Relaxed structures: P-4m2 InGaSb2(100) [zincblende (110)] on P63mc CdS(10-10)

5 cells of InGaSb2(100) on 5 of CdS(10-10), with [011] along [1-21-3]; the film is strained by +1.9% and −3.1% in the plane and +0.3% along its normal. The learned potential PET-MAD placed the film on the substrate, for up to three pairs of terminations. DFT then relaxed up to 6 Å on each side of the interface, with the rest of the substrate held and the rest of the film rigid, and the same atoms of each slab alone.

The interface (60 Cd, 25 Ga, 25 In, 60 S and 50 Sb atoms), relaxed in r2SCAN+rVV10:
220
Lattice="4.1492 6.7608 0 -16.597 6.7608 0 0 0 56" pbc="T T F"
S -6.224 4.019 6.973
S -2.075 4.019 6.973
S 2.075 4.019 6.973
S -10.373 10.78 6.973
S -6.224 10.78 6.973
Cd -14.519 6.305 7.724
Cd -10.37 6.305 7.724
Cd -6.221 6.305 7.724
Cd -2.071 6.305 7.724
Cd 2.078 6.305 7.724
Cd -4.149 3.365 8.213
Cd 0 3.365 8.213
Cd -12.447 10.125 8.213
Cd -8.298 10.125 8.213
Cd -4.149 10.125 8.213
S 0.002 0.775 8.361
S -12.446 7.536 8.361
S -8.297 7.536 8.361
S -4.147 7.536 8.361
S 0.002 7.536 8.361
S -8.298 4.176 10.678
S -4.149 4.176 10.678
S 0 4.176 10.678
S -12.448 10.937 10.678
S -8.298 10.937 10.678
Cd -12.448 6.713 10.781
Cd -8.298 6.713 10.781
Cd -4.149 6.713 10.781
Cd 0 6.713 10.781
Cd -12.448 13.474 10.781
Cd -6.224 3.383 11.905
Cd -2.075 3.383 11.905
Cd 2.075 3.383 11.905
S -14.522 7.603 11.905
S -10.373 7.603 11.905
S -6.224 7.603 11.905
S -2.075 7.603 11.905
S 2.075 7.603 11.905
Cd -10.373 10.144 11.905
Cd -6.224 10.144 11.905
S -6.224 4.223 14.3
S -2.075 4.223 14.3
S 2.075 4.223 14.3
Cd -14.522 6.763 14.3
Cd -10.373 6.764 14.3
Cd -6.224 6.764 14.3
Cd -2.075 6.763 14.3
Cd 2.075 6.763 14.3
S -10.373 10.983 14.3
S -6.224 10.983 14.3
S 0 0.842 15.498
Cd -8.299 3.383 15.498
Cd -4.149 3.383 15.498
Cd 0 3.383 15.498
S -12.448 7.603 15.498
S -8.299 7.603 15.498
S -4.149 7.603 15.498
S 0 7.603 15.498
Cd -12.448 10.144 15.498
Cd -8.299 10.144 15.498
Cd 0 0.003 17.894
S -8.299 4.223 17.894
S -4.149 4.223 17.894
S 0 4.223 17.894
Cd -12.448 6.763 17.894
Cd -8.299 6.764 17.894
Cd -4.149 6.764 17.894
Cd 0 6.763 17.894
S -12.448 10.983 17.894
S -8.299 10.983 17.894
Cd -6.224 3.383 19.091
Cd -2.075 3.383 19.091
Cd 2.075 3.383 19.091
S -14.522 7.603 19.091
S -10.373 7.603 19.091
S -6.224 7.603 19.091
S -2.075 7.603 19.091
S 2.075 7.603 19.091
Cd -10.373 10.144 19.091
Cd -6.224 10.144 19.091
S -6.224 4.223 21.487
S -2.075 4.223 21.487
S 2.075 4.223 21.487
Cd -14.522 6.763 21.487
Cd -10.373 6.764 21.487
Cd -6.224 6.764 21.487
Cd -2.075 6.763 21.487
Cd 2.075 6.763 21.487
S -10.373 10.983 21.487
S -6.224 10.983 21.487
Cd -4.168 3.359 22.645
Cd 0.015 3.357 22.631
Cd -8.308 10.098 22.644
Cd -4.147 10.13 22.645
S 0.041 0.832 22.715
S -12.447 7.61 22.707
S -4.149 7.571 22.693
S 0.003 7.584 22.714
Cd -12.447 10.145 22.655
S -8.278 7.552 22.77
S -8.394 11.115 24.948
S -8.35 3.99 25.049
S -4.544 4.14 25.027
S -0.018 4.286 24.987
S -12.455 11.031 24.989
Cd -8.296 6.477 25.122
Cd -4.19 6.683 25.05
Cd -16.383 6.756 25.137
Cd 0.081 6.824 25.161
Cd -12.328 6.907 25.152
Cd -2.265 3.565 25.756
S -1.875 1.085 26.031
Cd -6.414 10.015 26.073
Cd 2.036 3.687 26.33
S -10.188 7.702 26.276
Cd -10.297 10.369 26.446
S -2.11 7.108 26.461
S -6.225 7.434 26.461
S -14.275 7.859 26.626
Cd -6.383 3.068 26.813
Sb -3.973 3.142 28.601
In -2.927 5.823 28.597
In -10.696 6.858 28.63
In -4.306 10.043 28.644
In -11.795 11.068 28.597
In -1.967 1.203 28.655
Sb 2.101 5.195 28.738
Sb -7.029 10.912 28.706
Sb -5.309 7.312 28.862
Sb -13.057 8.341 28.862
Sb -0.107 2.193 30.689
Sb -1.349 6.527 30.812
Sb -9.059 7.792 30.767
Ga 0.672 4.763 30.902
Ga -6.853 6.344 30.883
Ga -8.343 10.378 30.944
Ga -4.963 2.459 30.994
Ga -14.483 7.558 30.952
Sb -10.621 11.694 31.03
Sb -7.254 3.734 31.098
In -2.956 5.699 33.017
In -1.365 1.495 33.097
Sb 1.958 5.547 33.114
In -10.503 6.999 33.063
Sb -5.448 6.972 33.087
Sb -12.99 8.275 33.082
Sb -3.697 2.971 33.228
In -4.713 9.666 33.182
In -12.215 10.967 33.184
Sb -7.095 11.035 33.171
Ga -5.134 2.262 35.351
Sb 0.124 2.34 35.351
Sb -7.345 3.692 35.351
Ga 0.675 4.967 35.351
Ga -6.793 6.319 35.351
Sb -1.536 6.396 35.351
Ga -14.262 7.671 35.351
Sb -9.004 7.748 35.351
Ga -8.453 10.375 35.351
Sb -10.664 11.805 35.351
In -1.381 1.558 37.582
Sb -3.805 2.905 37.58
In -3.041 5.615 37.582
Sb 2.004 5.609 37.58
In -10.51 6.967 37.582
Sb -5.464 6.961 37.58
Sb -12.933 8.313 37.58
In -4.701 9.671 37.582
In -12.169 11.024 37.582
Sb -7.124 11.018 37.58
Ga -5.134 2.262 39.811
Sb 0.124 2.34 39.811
Sb -7.345 3.692 39.811
Ga 0.675 4.967 39.811
Ga -6.793 6.319 39.811
Sb -1.536 6.396 39.811
Ga -14.262 7.671 39.811
Sb -9.004 7.748 39.811
Ga -8.453 10.375 39.811
Sb -10.664 11.805 39.811
In -1.381 1.558 42.041
Sb -3.805 2.905 42.04
In -3.041 5.615 42.041
Sb 2.004 5.609 42.04
In -10.51 6.967 42.041
Sb -5.464 6.961 42.04
Sb -12.933 8.313 42.04
In -4.701 9.671 42.041
In -12.169 11.024 42.041
Sb -7.124 11.018 42.04
Ga -5.134 2.262 44.27
Sb 0.124 2.34 44.271
Sb -7.345 3.692 44.271
Ga 0.675 4.967 44.27
Ga -6.793 6.319 44.27
Sb -1.536 6.396 44.271
Ga -14.262 7.671 44.27
Sb -9.004 7.748 44.271
Ga -8.453 10.375 44.27
Sb -10.664 11.805 44.271
Sb -3.754 2.918 46.441
Sb 2.056 5.622 46.441
Sb -5.413 6.974 46.441
Sb -12.882 8.326 46.441
Sb -7.073 11.031 46.441
In -1.307 1.585 46.607
In -2.966 5.641 46.607
In -10.435 6.993 46.607
In -4.626 9.697 46.607
In -12.095 11.05 46.607
Ga 0.265 4.792 48.169
Ga -7.203 6.144 48.169
Ga -14.672 7.496 48.169
Ga -1.394 8.848 48.169
Ga -8.863 10.2 48.169
Sb -0.01 2.299 49.043
Sb -7.479 3.651 49.043
Sb -1.67 6.356 49.043
Sb -9.138 7.708 49.043
Sb -10.798 11.764 49.043

The strained slab of P-4m2 InGaSb2(100) [zincblende (110)] alone (25 Ga, 25 In and 50 Sb atoms), relaxed in r2SCAN+rVV10:
100
Lattice="4.1492 6.7608 0 -16.597 6.7608 0 0 0 34.56" pbc="T T F"
Sb -4.037 2.832 6.987
Sb 1.772 5.536 6.988
Sb -5.697 6.889 6.988
Sb -13.166 8.241 6.987
Sb -7.356 10.946 6.988
In -1.803 1.39 7.726
In -3.463 5.446 7.727
In -10.932 6.799 7.727
In -5.122 9.503 7.727
In -12.591 10.854 7.726
Ga -5.091 2.3 9.375
Sb 0.147 2.372 9.437
Sb -7.322 3.724 9.437
Ga 0.718 5.004 9.376
Ga -6.751 6.357 9.376
Sb -1.513 6.428 9.437
Ga -14.22 7.709 9.375
Sb -8.982 7.78 9.437
Ga -8.411 10.414 9.376
Sb -10.641 11.837 9.437
In -1.383 1.561 11.663
Sb -3.82 2.903 11.655
In -3.043 5.617 11.663
Sb 1.989 5.607 11.655
In -10.512 6.97 11.663
Sb -5.48 6.959 11.655
Sb -12.949 8.312 11.655
In -4.703 9.674 11.663
In -12.171 11.026 11.663
Sb -7.14 11.016 11.655
Ga -5.144 2.283 13.888
Sb 0.114 2.36 13.888
Sb -7.354 3.712 13.888
Ga 0.665 4.987 13.888
Ga -6.803 6.339 13.888
Sb -1.545 6.417 13.888
Ga -14.272 7.691 13.888
Sb -9.014 7.769 13.888
Ga -8.463 10.396 13.888
Sb -10.674 11.825 13.888
In -1.391 1.579 16.119
Sb -3.814 2.925 16.117
In -3.051 5.635 16.119
Sb 1.995 5.629 16.117
In -10.519 6.987 16.119
Sb -5.474 6.981 16.117
Sb -12.943 8.334 16.117
In -4.71 9.692 16.119
In -12.179 11.044 16.119
Sb -7.134 11.038 16.117
Ga -5.144 2.283 18.347
Sb 0.114 2.36 18.348
Sb -7.354 3.712 18.348
Ga 0.665 4.987 18.347
Ga -6.803 6.339 18.347
Sb -1.545 6.417 18.348
Ga -14.272 7.691 18.347
Sb -9.014 7.769 18.348
Ga -8.463 10.396 18.347
Sb -10.674 11.825 18.348
In -1.391 1.579 20.578
Sb -3.814 2.925 20.577
In -3.051 5.635 20.578
Sb 1.995 5.629 20.577
In -10.519 6.987 20.578
Sb -5.474 6.981 20.577
Sb -12.943 8.334 20.577
In -4.71 9.692 20.578
In -12.179 11.044 20.578
Sb -7.134 11.038 20.577
Ga -5.144 2.283 22.807
Sb 0.114 2.36 22.808
Sb -7.354 3.712 22.808
Ga 0.665 4.987 22.807
Ga -6.803 6.339 22.807
Sb -1.545 6.417 22.808
Ga -14.272 7.691 22.807
Sb -9.014 7.769 22.808
Ga -8.463 10.396 22.807
Sb -10.674 11.825 22.808
Sb -3.763 2.938 24.977
Sb 2.046 5.643 24.977
Sb -5.423 6.995 24.977
Sb -12.892 8.347 24.977
Sb -7.083 11.051 24.977
In -1.316 1.605 25.144
In -2.976 5.662 25.144
In -10.445 7.014 25.144
In -4.636 9.718 25.144
In -12.104 11.07 25.144
Ga 0.256 4.812 26.706
Ga -7.213 6.164 26.706
Ga -14.682 7.516 26.706
Ga -1.404 8.869 26.706
Ga -8.873 10.221 26.706
Sb -0.02 2.32 27.58
Sb -7.488 3.672 27.58
Sb -1.679 6.376 27.58
Sb -9.148 7.728 27.58
Sb -10.808 11.785 27.58

The interface (60 Cd, 25 Ga, 25 In, 60 S and 50 Sb atoms), relaxed in r2SCAN+rVV10:
220
Lattice="4.1492 6.7608 0 -16.597 6.7608 0 0 0 56" pbc="T T F"
S -6.224 4.019 7.066
S -2.075 4.019 7.066
S 2.075 4.019 7.066
S -10.373 10.78 7.066
S -6.224 10.78 7.066
Cd -14.519 6.305 7.818
Cd -10.37 6.305 7.818
Cd -6.221 6.305 7.818
Cd -2.071 6.305 7.818
Cd 2.078 6.305 7.818
Cd -4.149 3.365 8.307
Cd 0 3.365 8.307
Cd -12.447 10.125 8.307
Cd -8.298 10.125 8.307
Cd -4.149 10.125 8.307
S 0.002 0.775 8.455
S -12.446 7.536 8.455
S -8.297 7.536 8.455
S -4.147 7.536 8.455
S 0.002 7.536 8.455
S -8.298 4.176 10.772
S -4.149 4.176 10.772
S 0 4.176 10.772
S -12.448 10.937 10.772
S -8.298 10.937 10.772
Cd -12.448 6.713 10.874
Cd -8.298 6.713 10.874
Cd -4.149 6.713 10.874
Cd 0 6.713 10.874
Cd -12.448 13.474 10.874
Cd -6.224 3.383 11.998
Cd -2.075 3.383 11.998
Cd 2.075 3.383 11.998
S -14.522 7.603 11.998
S -10.373 7.603 11.998
S -6.224 7.603 11.998
S -2.075 7.603 11.998
S 2.075 7.603 11.998
Cd -10.373 10.144 11.998
Cd -6.224 10.144 11.998
S -6.224 4.223 14.394
S -2.075 4.223 14.394
S 2.075 4.223 14.394
Cd -14.522 6.763 14.394
Cd -10.373 6.764 14.394
Cd -6.224 6.764 14.394
Cd -2.075 6.763 14.394
Cd 2.075 6.763 14.394
S -10.373 10.983 14.394
S -6.224 10.983 14.394
S 0 0.842 15.592
Cd -8.299 3.383 15.592
Cd -4.149 3.383 15.592
Cd 0 3.383 15.592
S -12.448 7.603 15.592
S -8.299 7.603 15.592
S -4.149 7.603 15.592
S 0 7.603 15.592
Cd -12.448 10.144 15.592
Cd -8.299 10.144 15.592
Cd 0 0.003 17.987
S -8.299 4.223 17.987
S -4.149 4.223 17.987
S 0 4.223 17.987
Cd -12.448 6.763 17.987
Cd -8.299 6.764 17.987
Cd -4.149 6.764 17.987
Cd 0 6.763 17.987
S -12.448 10.983 17.987
S -8.299 10.983 17.987
Cd -6.224 3.383 19.185
Cd -2.075 3.383 19.185
Cd 2.075 3.383 19.185
S -14.522 7.603 19.185
S -10.373 7.603 19.185
S -6.224 7.603 19.185
S -2.075 7.603 19.185
S 2.075 7.603 19.185
Cd -10.373 10.144 19.185
Cd -6.224 10.144 19.185
S -6.224 4.223 21.581
S -2.075 4.223 21.581
S 2.075 4.223 21.581
Cd -14.522 6.763 21.581
Cd -10.373 6.764 21.581
Cd -6.224 6.764 21.581
Cd -2.075 6.763 21.581
Cd 2.075 6.763 21.581
S -10.373 10.983 21.581
S -6.224 10.983 21.581
Cd -4.166 3.341 22.749
Cd -8.291 3.383 22.743
Cd -12.462 10.106 22.723
Cd -8.287 10.114 22.709
S 0.01 0.831 22.777
Cd 0.012 3.387 22.759
S -12.446 7.571 22.842
S -8.262 7.594 22.811
S -4.138 7.61 22.795
S 0.016 7.55 22.879
S -8.352 11.077 25.043
S -8.267 4.295 25.064
S -4.358 4.346 25.06
S -12.875 10.909 25.07
Cd -12.411 13.414 25.11
S -0.027 4.008 25.173
Cd 0.004 6.499 25.247
Cd -8.059 6.779 25.243
Cd -3.97 6.877 25.225
Cd -12.374 6.846 25.315
Cd -10.596 10.381 25.843
Cd -2.294 3.315 26.084
S -10.148 7.89 26.165
Cd -6.264 10.487 26.32
S 2.124 7.492 26.421
S -1.881 7.692 26.485
S -5.942 7.902 26.589
Cd -6.244 3.682 26.676
S -14.574 6.999 26.709
Cd 1.821 3.059 27.026
Sb -12.208 9.923 28.516
Ga -2.475 6.864 28.606
Ga -10.376 7.918 28.563
Ga -11.355 12.581 28.64
Ga -7.77 4.179 28.72
Sb -2.61 4.258 28.673
Sb -10.254 5.25 28.668
Sb -1.102 0.585 28.783
Ga -0.156 3.177 28.786
Sb -4.694 8.306 28.815
Sb -8.709 8.79 30.691
In -4.225 3.529 30.849
In 1.361 6.234 30.833
Sb -1.042 7.638 30.778
Sb -14.105 6.334 30.857
In -7.701 11.417 30.867
In -6.295 7.455 30.954
In -13.303 9.071 30.976
Sb -6.73 4.715 31.075
Sb 0.819 3.519 31.179
Sb -2.836 4.331 33.13
Sb -10.37 5.606 33.082
Ga -2.296 6.969 33.076
Sb 2.942 7.028 33.058
Ga -9.751 8.241 33.096
Sb -4.577 8.326 33.057
Ga -11.374 12.429 33.066
Ga -0.667 2.877 33.217
Ga -8.158 4.175 33.205
Sb -11.871 9.784 33.214
Sb 0.697 3.517 35.349
Sb -6.771 4.87 35.349
Sb -14.24 6.222 35.349
Sb -0.962 7.574 35.349
Sb -8.431 8.926 35.349
In -4.348 3.523 35.351
In -11.817 4.875 35.351
In 1.461 6.228 35.351
In -6.008 7.58 35.351
In -13.476 8.932 35.351
Ga -0.632 2.875 37.58
Ga -8.101 4.227 37.58
Sb -2.843 4.305 37.58
Sb -10.311 5.657 37.58
Ga -2.292 6.932 37.58
Sb 2.966 7.009 37.58
Ga -9.76 8.284 37.58
Sb -4.502 8.361 37.58
Sb -11.971 9.713 37.58
Ga -11.42 12.34 37.58
In -4.348 3.523 39.811
Sb 0.697 3.517 39.809
In -11.817 4.875 39.811
Sb -6.771 4.87 39.809
Sb -14.24 6.222 39.809
In 1.461 6.228 39.811
In -6.008 7.58 39.811
Sb -0.962 7.574 39.809
In -13.476 8.932 39.811
Sb -8.431 8.926 39.809
Ga -0.632 2.875 42.04
Ga -8.101 4.227 42.04
Sb -2.843 4.305 42.04
Sb -10.311 5.657 42.04
Ga -2.292 6.932 42.04
Sb 2.966 7.009 42.04
Ga -9.76 8.284 42.04
Sb -4.502 8.361 42.04
Sb -11.971 9.713 42.04
Ga -11.42 12.34 42.04
In -4.348 3.523 44.27
Sb 0.697 3.517 44.269
In -11.817 4.875 44.27
Sb -6.771 4.87 44.269
Sb -14.24 6.222 44.269
In 1.461 6.228 44.27
In -6.008 7.58 44.27
Sb -0.962 7.574 44.269
In -13.476 8.932 44.27
Sb -8.431 8.926 44.269
Sb -2.808 4.333 46.492
Sb -10.276 5.686 46.492
Sb 3.001 7.038 46.492
Sb -4.467 8.39 46.492
Sb -11.936 9.742 46.492
Ga -0.586 2.911 46.555
Ga -8.054 4.263 46.555
Ga -2.245 6.967 46.555
Ga -9.714 8.319 46.555
Ga -11.374 12.376 46.555
In -4.768 3.339 48.182
In 1.041 6.043 48.182
In -6.428 7.395 48.182
In -13.896 8.748 48.182
In -8.087 11.452 48.182
Sb 0.488 3.441 48.947
Sb -6.981 4.793 48.947
Sb -14.449 6.146 48.947
Sb -1.172 7.498 48.947
Sb -8.64 8.85 48.947

The strained slab of P-4m2 InGaSb2(100) [zincblende (110)] alone (25 Ga, 25 In and 50 Sb atoms), relaxed in r2SCAN+rVV10:
100
Lattice="4.1492 6.7608 0 -16.597 6.7608 0 0 0 34.56" pbc="T T F"
Sb -2.984 4.282 6.97
Sb -10.454 5.631 6.968
Sb 2.825 6.986 6.969
Sb -4.646 8.338 6.968
Sb -12.111 9.689 6.971
Ga -1.053 2.721 7.855
Ga -8.522 4.072 7.855
Ga -2.713 6.779 7.855
Ga -10.181 8.127 7.855
Ga -11.841 12.186 7.855
In -4.302 3.558 9.386
In -11.771 4.909 9.386
In 1.507 6.262 9.386
In -5.962 7.614 9.386
In -13.431 8.965 9.387
Sb 0.731 3.549 9.612
Sb -6.738 4.901 9.611
Sb -14.206 6.252 9.612
Sb -0.929 7.605 9.611
Sb -8.398 8.957 9.611
Sb -2.864 4.306 11.717
Sb -10.333 5.658 11.717
Sb 2.945 7.01 11.717
Sb -4.524 8.363 11.717
Sb -11.992 9.714 11.717
Ga -0.638 2.881 11.803
Ga -8.107 4.233 11.803
Ga -2.298 6.938 11.803
Ga -9.766 8.289 11.803
Ga -11.426 12.346 11.803
In -4.34 3.546 13.993
Sb 0.706 3.54 13.991
In -11.808 4.898 13.993
Sb -6.763 4.892 13.991
Sb -14.232 6.244 13.991
In 1.469 6.25 13.993
In -5.999 7.602 13.993
Sb -0.954 7.596 13.991
Sb -8.423 8.948 13.991
In -13.468 8.954 13.993
Ga -0.624 2.898 16.222
Ga -8.092 4.25 16.222
Sb -2.834 4.327 16.222
Sb -10.303 5.679 16.222
Ga -2.283 6.954 16.222
Sb 2.975 7.032 16.222
Ga -9.752 8.306 16.222
Sb -4.494 8.384 16.222
Sb -11.963 9.736 16.222
Ga -11.412 12.363 16.222
In -4.34 3.546 18.453
Sb 0.706 3.54 18.451
In -11.808 4.898 18.453
Sb -6.763 4.892 18.451
Sb -14.232 6.244 18.451
In 1.469 6.25 18.453
In -5.999 7.602 18.453
Sb -0.954 7.596 18.451
Sb -8.423 8.948 18.451
In -13.468 8.954 18.453
Ga -0.624 2.898 20.681
Ga -8.092 4.25 20.681
Sb -2.834 4.327 20.682
Sb -10.303 5.679 20.682
Ga -2.283 6.954 20.681
Sb 2.975 7.032 20.682
Ga -9.752 8.306 20.681
Sb -4.494 8.384 20.682
Sb -11.963 9.736 20.682
Ga -11.412 12.363 20.681
In -4.34 3.546 22.912
Sb 0.706 3.54 22.911
In -11.808 4.898 22.912
Sb -6.763 4.892 22.911
Sb -14.232 6.244 22.911
In 1.469 6.25 22.912
In -5.999 7.602 22.912
Sb -0.954 7.596 22.911
Sb -8.423 8.948 22.911
In -13.468 8.954 22.912
Sb -2.799 4.356 25.134
Sb -10.268 5.708 25.134
Sb 3.01 7.06 25.134
Sb -4.459 8.412 25.134
Sb -11.928 9.765 25.134
Ga -0.577 2.933 25.197
Ga -8.046 4.285 25.197
Ga -2.237 6.99 25.197
Ga -9.706 8.342 25.197
Ga -11.365 12.398 25.197
In -4.76 3.361 26.824
In 1.049 6.066 26.824
In -6.419 7.418 26.824
In -13.888 8.77 26.824
In -8.079 11.474 26.824
Sb 0.496 3.464 27.589
Sb -6.972 4.816 27.589
Sb -14.441 6.168 27.589
Sb -1.163 7.52 27.589
Sb -8.632 8.873 27.589
